Relaxed structures: I4/mmm In(001) on I4/m Ti5Te4(110)

10 cells of In(001) on 4 of Ti5Te4(110), with [120] along [001]; the film is strained by +1.1% and −2.9% in the plane and +2.3% along its normal. The learned potential PET-MAD placed the film on the substrate, for up to three pairs of terminations. DFT then relaxed up to 6 Å on each side of the interface, with the rest of the substrate held and the rest of the film rigid, and the same atoms of each slab alone.

The interface (In50Te32Ti40), relaxed in r2SCAN+rVV10:
122
Lattice="-7.4753 0 0 0 -14.357 0 0 0 38.4" pbc="T T F"
Te -5.607 -8.763 7.124
Te -1.87 -8.763 7.124
Te -3.739 -1.585 7.124
Te -0.001 -1.585 7.124
Ti -5.609 -13.974 7.648
Ti -1.871 -13.974 7.648
Ti -3.74 -6.795 7.648
Ti -0.002 -6.795 7.648
Te -3.739 -11.959 7.906
Te -0.001 -11.959 7.906
Te -5.607 -4.78 7.906
Te -1.87 -4.78 7.906
Ti -7.474 -9.469 9.097
Ti -3.737 -9.469 9.097
Ti -5.606 -2.291 9.097
Ti -1.868 -2.291 9.097
Ti -5.607 -7.214 9.611
Ti -1.869 -7.214 9.611
Ti -3.738 -0.035 9.611
Ti -0.001 -0.035 9.611
Ti -5.606 -12.137 9.981
Ti -1.868 -12.137 9.981
Ti -3.737 -4.959 9.981
Ti 0.001 -4.959 9.981
Te -5.607 -9.633 11.157
Te -1.869 -9.633 11.157
Te -3.738 -2.454 11.157
Te -0.001 -2.454 11.157
Ti -3.738 -7.633 11.772
Ti 0 -7.633 11.772
Ti -5.606 -0.454 11.772
Ti -1.869 -0.454 11.772
Te -3.738 -12.767 11.973
Te 0 -12.767 11.973
Te -5.606 -5.589 11.973
Te -1.869 -5.589 11.973
Te -3.738 -8.768 14.305
Te 0 -8.768 14.305
Te -5.606 -1.59 14.305
Te -1.869 -1.59 14.305
Ti -3.738 -13.902 14.506
Ti 0 -13.902 14.506
Ti -5.606 -6.724 14.506
Ti -1.869 -6.724 14.506
Te -5.598 -11.927 15.144
Te -3.74 -4.753 15.123
Te -0.013 -4.755 15.136
Te -1.865 -11.931 15.151
Ti -5.619 -9.374 16.265
Ti -1.833 -9.378 16.265
Ti -3.733 -2.234 16.287
Ti -0.031 -2.23 16.283
Ti -3.707 -7.176 16.726
Ti -0.032 -7.189 16.73
Ti -5.602 -0.005 16.725
Ti -1.884 -0.003 16.721
Ti -5.612 -4.951 17.146
Ti -7.452 -12.088 17.171
Ti -3.739 -12.115 17.194
Ti -1.897 -4.925 17.165
Te -3.715 -9.585 18.242
Te -7.467 -9.584 18.315
Te -5.622 -2.448 18.295
Te -1.891 -2.4 18.349
Ti -7.456 -0.457 18.791
Ti -5.613 -7.637 18.897
Ti -3.779 -0.479 18.951
Te -1.861 -12.777 19.121
Te -3.738 -5.614 19.126
Te -0.045 -5.592 19.099
Te -5.591 -12.77 19.152
Ti -1.859 -7.727 19.285
In -1.5 -10.142 21.194
In -4.199 -8.751 21.261
In -4.29 -2.403 21.306
In -6.998 -7.757 21.645
In -3.293 -13.985 21.798
In -1.347 -3.407 21.793
In -7.328 -0.621 21.79
In -5.929 -4.746 21.968
In -6.767 -11.911 22.083
In -2.296 -6.487 22.065
In -3.926 -11.223 22.95
In -4.86 -6.91 24.055
In -5.354 -14.067 24.236
In -1.392 -12.507 24.176
In -3.602 -4.038 24.238
In -2.143 -1.227 24.196
In -6.412 -9.778 24.334
In -2.191 -8.809 24.343
In -0.502 -5.611 24.337
In -6.662 -2.623 24.25
In -2.92 -13.552 26.68
In -5.91 -12.117 26.68
In -1.425 -10.681 26.68
In -4.415 -9.245 26.68
In -7.405 -7.81 26.68
In -2.92 -6.374 26.68
In -5.91 -4.938 26.68
In -1.425 -3.502 26.68
In -4.415 -2.067 26.68
In -7.405 -0.631 26.68
In -5.165 -14.277 29.053
In -0.68 -12.841 29.053
In -3.67 -11.406 29.053
In -6.66 -9.97 29.053
In -2.175 -8.534 29.053
In -5.165 -7.098 29.053
In -0.68 -5.663 29.053
In -3.67 -4.227 29.053
In -6.66 -2.791 29.053
In -2.175 -1.356 29.053
In -2.922 -13.557 31.444
In -5.913 -12.121 31.444
In -1.427 -10.686 31.444
In -4.418 -9.25 31.444
In -7.408 -7.814 31.444
In -2.922 -6.378 31.444
In -5.913 -4.943 31.444
In -1.427 -3.507 31.444
In -4.418 -2.071 31.444
In -7.408 -0.636 31.444

The strained slab of I4/mmm In(001) alone (In50), relaxed in r2SCAN+rVV10:
50
Lattice="-7.4753 0 0 0 -14.357 0 0 0 23.04" pbc="T T F"
In -3.018 -13.525 6.617
In -6.013 -12.092 6.619
In -1.534 -10.655 6.62
In -4.537 -9.216 6.619
In -0.048 -7.782 6.617
In -3.038 -6.352 6.617
In -6.028 -4.906 6.615
In -1.544 -3.48 6.613
In -4.519 -2.035 6.613
In -0.032 -0.61 6.615
In -5.26 -14.249 9.094
In -0.773 -12.81 9.096
In -3.77 -11.377 9.094
In -6.763 -9.937 9.095
In -2.283 -8.507 9.094
In -5.271 -7.064 9.096
In -0.788 -5.635 9.094
In -3.774 -4.195 9.093
In -6.762 -2.764 9.094
In -2.269 -1.324 9.094
In -2.962 -13.489 11.525
In -5.953 -12.053 11.525
In -1.467 -10.617 11.525
In -4.457 -9.181 11.525
In -7.448 -7.746 11.525
In -2.962 -6.31 11.525
In -5.953 -4.874 11.525
In -1.467 -3.439 11.525
In -4.457 -2.003 11.525
In -7.448 -0.567 11.525
In -5.207 -14.213 13.897
In -0.722 -12.777 13.897
In -3.712 -11.342 13.897
In -6.702 -9.906 13.897
In -2.217 -8.47 13.897
In -5.207 -7.035 13.897
In -0.722 -5.599 13.897
In -3.712 -4.163 13.897
In -6.702 -2.727 13.897
In -2.217 -1.292 13.897
In -2.965 -13.493 16.288
In -5.955 -12.057 16.288
In -1.47 -10.622 16.288
In -4.46 -9.186 16.288
In -7.45 -7.75 16.288
In -2.965 -6.315 16.288
In -5.955 -4.879 16.288
In -1.47 -3.443 16.288
In -4.46 -2.008 16.288
In -7.45 -0.572 16.288
